Relaxed structures from a DFT study of Al at the (20-21)[1-210] symmetric tilt grain boundary in hcp Ru

They can include metastable forms and reference structures, such as a clean host or a free molecule. Learned potentials proposed many of the starting structures, and made any amorphous part.

A slab (AlRu131), relaxed in r2SCAN with the first 18 atoms held:
132
Lattice="8.1123 0 0 -4.0562 8.8405 0 0 0 36.81" pbc="T T F"
Ru -2.703 6.355 17.641
Ru 0.001 6.355 17.641
Ru 2.705 6.355 17.641
Ru -1.351 4.115 17.792
Ru 1.353 4.115 17.792
Ru 4.057 4.115 17.792
Ru 1.353 1.653 18.969
Ru 4.057 1.653 18.969
Ru 6.761 1.653 18.969
Ru -1.351 8.226 18.97
Ru 1.353 8.226 18.97
Ru 4.057 8.226 18.97
Ru -1.351 4.113 20.148
Ru 1.353 4.113 20.148
Ru 4.057 4.113 20.148
Ru -2.703 6.352 20.296
Ru 0.001 6.352 20.296
Ru 2.705 6.352 20.296
Ru 0.001 0.596 6.498
Ru 2.705 0.596 6.498
Ru 5.409 0.596 6.498
Ru -2.706 7.223 6.691
Ru -0.001 7.223 6.691
Ru 2.703 7.223 6.691
Ru 0.002 4.714 7.565
Ru 2.706 4.714 7.565
Ru 5.411 4.714 7.565
Ru 1.356 2.492 7.718
Ru 4.06 2.492 7.718
Ru 6.764 2.492 7.718
Ru -2.704 8.825 8.637
Ru 0 8.825 8.637
Ru 2.704 8.825 8.637
Ru -1.353 6.584 8.835
Ru 1.351 6.584 8.835
Ru 4.055 6.584 8.835
Ru -1.351 4.135 9.761
Ru 1.353 4.135 9.761
Ru 4.057 4.135 9.761
Ru 0 1.865 9.944
Ru 2.704 1.865 9.944
Ru 5.409 1.865 9.944
Ru -1.351 8.226 10.922
Ru 1.353 8.226 10.922
Ru 4.057 8.226 10.922
Ru -2.704 5.961 11.104
Ru 0 5.961 11.104
Ru 2.705 5.961 11.104
Ru 0.002 3.489 12.047
Ru 2.706 3.489 12.047
Ru 5.41 3.489 12.047
Ru 1.351 1.235 12.227
Ru 4.055 1.235 12.226
Ru 6.759 1.235 12.226
Ru -2.703 7.613 13.175
Ru 0.001 7.613 13.175
Ru 2.705 7.613 13.175
Ru -1.354 5.352 13.355
Ru 1.35 5.352 13.355
Ru 4.054 5.351 13.355
Ru 1.353 2.866 14.297
Ru 4.057 2.866 14.297
Ru 6.761 2.866 14.297
Ru 0 0.616 14.485
Ru 2.704 0.616 14.486
Ru 5.408 0.616 14.486
Ru -1.352 6.997 15.448
Ru 1.352 6.997 15.448
Ru 4.056 6.998 15.448
Ru 0.001 4.715 15.583
Ru 2.705 4.715 15.583
Ru 5.409 4.715 15.583
Ru 0 2.251 16.597
Ru 2.705 2.251 16.597
Ru 5.408 2.251 16.597
Ru 1.351 0.007 16.762
Ru 4.055 0.007 16.762
Ru 6.759 0.008 16.762
Ru 1.351 0.005 21.172
Ru 4.055 0.005 21.17
Ru 6.76 0.004 21.172
Ru 2.704 2.249 21.343
Ru 5.409 2.249 21.343
Ru 0 2.25 21.343
Ru 0.001 4.718 22.356
Ru 2.705 4.72 22.36
Ru 5.408 4.721 22.36
Ru -1.352 6.996 22.491
Ru 1.353 6.997 22.491
Ru 4.057 6.997 22.492
Ru -0.001 0.611 23.45
Ru 2.706 0.612 23.454
Ru 5.406 0.611 23.454
Ru 1.358 2.864 23.624
Ru 4.058 2.865 23.63
Ru 6.758 2.864 23.624
Ru 4.055 5.346 24.591
Ru -1.354 5.355 24.586
Ru 1.351 5.355 24.585
Ru -2.704 7.606 24.77
Ru 0.001 7.604 24.774
Ru 2.707 7.606 24.77
Ru 1.351 1.232 25.694
Ru 4.055 1.231 25.7
Ru 6.76 1.232 25.693
Ru 0 3.499 25.88
Ru 2.7 3.502 25.891
Ru 5.414 3.502 25.89
Ru -2.698 5.974 26.88
Ru -0.001 5.972 26.88
Ru 2.697 5.974 26.88
Ru 1.354 8.249 27.038
Ru -1.353 8.251 27.037
Ru 4.057 8.251 27.045
Ru 0 1.856 27.943
Ru 2.699 1.853 27.975
Ru 5.412 1.852 27.974
Ru -1.342 4.081 28.128
Ru 1.343 4.082 28.128
Ru 4.058 4.084 28.181
Ru -1.355 6.608 29.099
Ru 1.353 6.61 29.101
Ru 4.054 6.613 29.097
Ru -2.698 8.829 29.239
Ru 0.002 8.818 29.238
Ru 2.701 8.829 29.237
Ru 1.28 2.491 30.128
Ru 4.053 2.459 30.124
Ru 6.827 2.489 30.128
Ru 2.752 4.671 30.31
Ru 5.361 4.67 30.311
Al 0 4.777 30.373

A slab (AlRu131), relaxed in r2SCAN with the first 18 atoms held:
132
Lattice="8.1123 0 0 -4.0562 8.8405 0 0 0 36.81" pbc="T T F"
Ru -2.703 6.355 17.641
Ru 0.001 6.355 17.641
Ru 2.705 6.355 17.641
Ru -1.351 4.115 17.792
Ru 1.353 4.115 17.792
Ru 4.057 4.115 17.792
Ru 1.353 1.653 18.969
Ru 4.057 1.653 18.969
Ru 6.761 1.653 18.969
Ru -1.351 8.226 18.97
Ru 1.353 8.226 18.97
Ru 4.057 8.226 18.97
Ru -1.351 4.113 20.148
Ru 1.353 4.113 20.148
Ru 4.057 4.113 20.148
Ru -2.703 6.352 20.296
Ru 0.001 6.352 20.296
Ru 2.705 6.352 20.296
Ru 0 0.571 6.497
Ru 2.683 0.619 6.518
Ru 5.428 0.617 6.519
Al -0.004 7.178 6.561
Ru -2.717 7.213 6.695
Ru 2.712 7.214 6.695
Ru 0.002 4.719 7.555
Ru 2.706 4.721 7.572
Ru 5.408 4.718 7.572
Ru 1.343 2.493 7.708
Ru 4.055 2.473 7.715
Ru 6.769 2.493 7.706
Ru -2.701 8.832 8.647
Ru 2.699 8.832 8.648
Ru 4.055 0.032 8.655
Ru 4.054 6.588 8.838
Ru -1.359 6.601 8.864
Ru 1.356 6.601 8.866
Ru -1.351 4.134 9.752
Ru 1.352 4.135 9.753
Ru 4.056 4.135 9.763
Ru 0 1.866 9.941
Ru 2.699 1.88 9.951
Ru 5.413 1.88 9.951
Ru -1.351 8.239 10.932
Ru 1.35 8.239 10.933
Ru 4.057 8.234 10.93
Ru -2.695 5.977 11.098
Ru -0.001 5.97 11.095
Ru 2.695 5.977 11.098
Ru 2.704 3.504 12.046
Ru 5.41 3.504 12.046
Ru 0.001 3.502 12.051
Ru 1.351 1.246 12.227
Ru 4.054 1.247 12.23
Ru 6.758 1.246 12.227
Ru -2.705 7.619 13.175
Ru 0.001 7.62 13.178
Ru 2.706 7.619 13.175
Ru -1.357 5.358 13.36
Ru 1.353 5.359 13.36
Ru 4.054 5.36 13.355
Ru 1.352 2.872 14.299
Ru 4.057 2.875 14.299
Ru 6.762 2.873 14.299
Ru -0.001 0.62 14.489
Ru 2.704 0.622 14.487
Ru 5.407 0.622 14.487
Ru 4.056 7.001 15.449
Ru -1.351 7.003 15.451
Ru 1.351 7.003 15.451
Ru 0 4.72 15.583
Ru 2.702 4.719 15.582
Ru 5.412 4.719 15.582
Ru 0 2.252 16.597
Ru 2.705 2.254 16.598
Ru 5.408 2.254 16.598
Ru 1.351 0.011 16.763
Ru 4.054 0.01 16.764
Ru 6.759 0.01 16.763
Ru 1.351 0.005 21.171
Ru 4.055 0.005 21.171
Ru 6.759 0.005 21.171
Ru 0 2.25 21.343
Ru 2.704 2.249 21.343
Ru 5.408 2.249 21.343
Ru 0.001 4.719 22.355
Ru 2.705 4.718 22.356
Ru 5.409 4.718 22.356
Ru -1.352 6.998 22.492
Ru 1.352 6.998 22.492
Ru 4.056 6.998 22.491
Ru 0 0.613 23.451
Ru 2.704 0.612 23.451
Ru 5.408 0.612 23.451
Ru 1.353 2.865 23.625
Ru 4.057 2.865 23.625
Ru 6.761 2.865 23.625
Ru -1.353 5.351 24.586
Ru 1.351 5.351 24.586
Ru 4.055 5.351 24.586
Ru -2.703 7.606 24.767
Ru 0.001 7.606 24.767
Ru 2.706 7.606 24.767
Ru 1.352 1.232 25.695
Ru 4.056 1.232 25.695
Ru 6.76 1.231 25.695
Ru 0 3.496 25.88
Ru 2.705 3.496 25.88
Ru 5.409 3.496 25.88
Ru -2.704 5.973 26.866
Ru 0 5.973 26.866
Ru 2.704 5.973 26.866
Ru -1.351 8.245 27.045
Ru 1.353 8.245 27.045
Ru 4.057 8.245 27.045
Ru -0.001 1.857 27.967
Ru 2.703 1.857 27.967
Ru 5.407 1.857 27.967
Ru -1.352 4.097 28.168
Ru 1.352 4.097 28.168
Ru 4.056 4.097 28.168
Ru -1.348 6.605 29.09
Ru 1.356 6.605 29.09
Ru 4.06 6.605 29.09
Ru -2.702 8.826 29.238
Ru 0.003 8.826 29.238
Ru 2.707 8.826 29.238
Ru 1.351 2.491 30.112
Ru 4.055 2.491 30.112
Ru 6.759 2.491 30.112
Ru 0.001 4.705 30.304
Ru 2.705 4.705 30.304
Ru 5.409 4.705 30.304

A slab (AlRu131), relaxed in r2SCAN with the first 18 atoms held:
132
Lattice="8.1123 0 0 -4.0562 8.8405 0 0 0 36.81" pbc="T T F"
Ru -2.703 6.355 17.641
Ru 0.001 6.355 17.641
Ru 2.705 6.355 17.641
Ru -1.351 4.115 17.792
Ru 1.353 4.115 17.792
Ru 4.057 4.115 17.792
Ru 1.353 1.653 18.969
Ru 4.057 1.653 18.969
Ru 6.761 1.653 18.969
Ru -1.351 8.226 18.97
Ru 1.353 8.226 18.97
Ru 4.057 8.226 18.97
Ru -1.351 4.113 20.148
Ru 1.353 4.113 20.148
Ru 4.057 4.113 20.148
Ru -2.703 6.352 20.296
Ru 0.001 6.352 20.296
Ru 2.705 6.352 20.296
Ru 0 0.599 6.5
Ru 2.704 0.599 6.5
Ru 5.409 0.599 6.5
Ru -2.706 7.227 6.692
Ru -0.002 7.227 6.692
Ru 2.702 7.227 6.692
Ru 0.002 4.717 7.567
Ru 2.706 4.717 7.567
Ru 5.41 4.717 7.567
Ru 1.355 2.496 7.72
Ru 4.059 2.496 7.72
Ru 6.763 2.496 7.72
Ru -2.704 8.828 8.638
Ru 0 8.828 8.638
Ru 2.704 8.828 8.638
Ru -1.354 6.587 8.837
Ru 1.35 6.587 8.837
Ru 4.054 6.587 8.836
Ru -1.352 4.138 9.762
Ru 1.352 4.138 9.762
Ru 4.056 4.138 9.762
Ru 0 1.868 9.945
Ru 2.704 1.868 9.945
Ru 5.408 1.868 9.945
Ru -1.351 8.229 10.923
Ru 1.353 8.229 10.923
Ru 4.057 8.229 10.923
Ru -2.704 5.964 11.105
Ru 0 5.964 11.105
Ru 2.704 5.964 11.105
Ru 0.001 3.492 12.047
Ru 2.705 3.492 12.047
Ru 5.41 3.492 12.047
Ru 1.351 1.237 12.227
Ru 4.055 1.237 12.227
Ru 6.759 1.237 12.227
Ru -2.703 7.615 13.175
Ru 0.001 7.615 13.176
Ru 2.705 7.615 13.175
Ru -1.354 5.354 13.355
Ru 1.35 5.354 13.355
Ru 4.054 5.354 13.355
Ru 1.353 2.869 14.297
Ru 4.057 2.869 14.297
Ru 6.761 2.869 14.297
Ru 0 0.618 14.486
Ru 2.704 0.619 14.487
Ru 5.408 0.619 14.486
Ru -1.352 7 15.448
Ru 1.352 7 15.448
Ru 4.056 6.999 15.449
Ru 0.001 4.716 15.583
Ru 2.705 4.716 15.583
Ru 5.409 4.716 15.583
Ru 0 2.252 16.596
Ru 2.704 2.252 16.598
Ru 5.408 2.252 16.597
Ru 1.351 0.009 16.763
Ru 4.055 0.008 16.763
Ru 6.759 0.009 16.763
Ru 1.349 0.004 21.173
Ru 4.055 0.003 21.172
Ru 6.761 0.004 21.173
Ru 0 2.248 21.34
Ru 2.704 2.247 21.342
Ru 5.408 2.248 21.342
Ru 0 4.716 22.357
Ru 2.706 4.718 22.36
Ru 5.407 4.718 22.36
Ru -1.356 6.995 22.49
Ru 1.356 6.995 22.489
Ru 4.056 6.996 22.494
Ru 0 0.605 23.452
Ru 2.703 0.609 23.451
Ru 5.409 0.609 23.451
Ru 1.354 2.862 23.627
Ru 4.057 2.859 23.627
Ru 6.76 2.862 23.626
Ru -1.354 5.347 24.585
Ru 1.351 5.347 24.584
Ru 4.055 5.344 24.589
Ru -2.701 7.605 24.783
Ru 0.001 7.604 24.774
Ru 2.704 7.605 24.784
Ru 1.348 1.227 25.693
Ru 4.056 1.225 25.695
Ru 6.762 1.227 25.693
Ru 0.001 3.487 25.877
Ru 2.703 3.492 25.88
Ru 5.41 3.492 25.88
Ru -2.702 5.961 26.877
Ru 0 5.973 26.863
Ru 2.703 5.962 26.877
Ru -1.347 8.235 27.01
Ru 1.347 8.235 27.01
Ru 4.056 8.232 27.068
Ru 2.707 1.847 27.962
Ru 5.404 1.848 27.961
Ru -0.001 1.867 27.963
Ru -1.343 4.084 28.161
Ru 1.345 4.085 28.161
Ru 4.056 4.064 28.169
Ru -1.344 6.552 29.098
Ru 1.346 6.551 29.098
Ru 4.057 6.582 29.097
Ru -2.728 8.819 29.258
Al 0.002 8.779 29.336
Ru 2.731 8.82 29.258
Ru 1.345 2.481 30.11
Ru 4.055 2.475 30.114
Ru 6.768 2.48 30.111
Ru 0 4.686 30.314
Ru 2.7 4.678 30.317
Ru 5.415 4.674 30.317
